Relaxed point defects in YScO2 (R-3m)

Each is one defect in a periodic cell, named by the atoms that it adds and removes. Nearby atoms may have rearranged, and its site needn't be the most stable one. Unless it was free, the lattice is the bulk crystal's, which may come from another functional.

One O vacancy (O23Sc12Y12, net moment 2 μB), relaxed in r2SCAN:
47
Lattice="-7.1181 2.0548 -6.0918 -8.8976 -5.1371 -12.1837 -10.6772 -6.1645 0" pbc="T T T"
Sc -19.559 -7.254 -15.268
Sc -14.254 -4.104 -15.204
O -19.563 -7.215 -13.246
O -16.036 -7.21 -13.228
O -14.298 -4.074 -13.165
O -10.651 -4.115 -13.226
Y -21.328 -8.219 -12.198
Y -17.808 -8.226 -12.162
Y -16.018 -5.219 -12.191
Y -12.457 -5.135 -12.212
Y -8.918 -5.149 -12.139
O -16.016 -9.247 -11.161
O -17.828 -6.188 -11.181
O -14.21 -6.2 -11.193
O -12.418 -3.081 -11.18
O -19.577 -9.246 -11.129
O -10.697 -6.176 -11.147
Sc -16.004 -9.24 -9.15
Sc -17.757 -6.128 -9.16
Sc -14.282 -6.12 -9.176
Sc -12.478 -3.088 -9.169
Sc -10.662 -6.156 -9.126
Sc -8.901 -3.1 -9.112
O -14.25 -6.143 -7.154
O -10.611 -6.126 -7.084
O -8.897 -3.153 -7.073
O -12.482 -3.091 -7.136
O -5.316 -3.069 -7.123
O -7.11 0.025 -7.134
Y -16.002 -7.169 -6.106
Y -12.454 -7.19 -6.148
Y -14.248 -4.118 -6.07
Y -10.749 -4.071 -6.099
Y -7.042 -4.065 -6.121
Y -8.896 -1.028 -6.121
O -14.214 -8.206 -5.088
O -12.494 -5.154 -5.089
O -10.695 -2.014 -5.102
O -7.098 -2.022 -5.089
O -16.016 -5.139 -5.038
Sc -12.406 -5.122 -3.068
Sc -7.133 -2.071 -3.077
Sc -3.55 -2.05 -3.067
Sc -8.908 -5.143 -2.965
O -3.549 -2.049 -1.059
O -8.92 -5.15 -1.021
Y -5.337 -3.081 -0.037
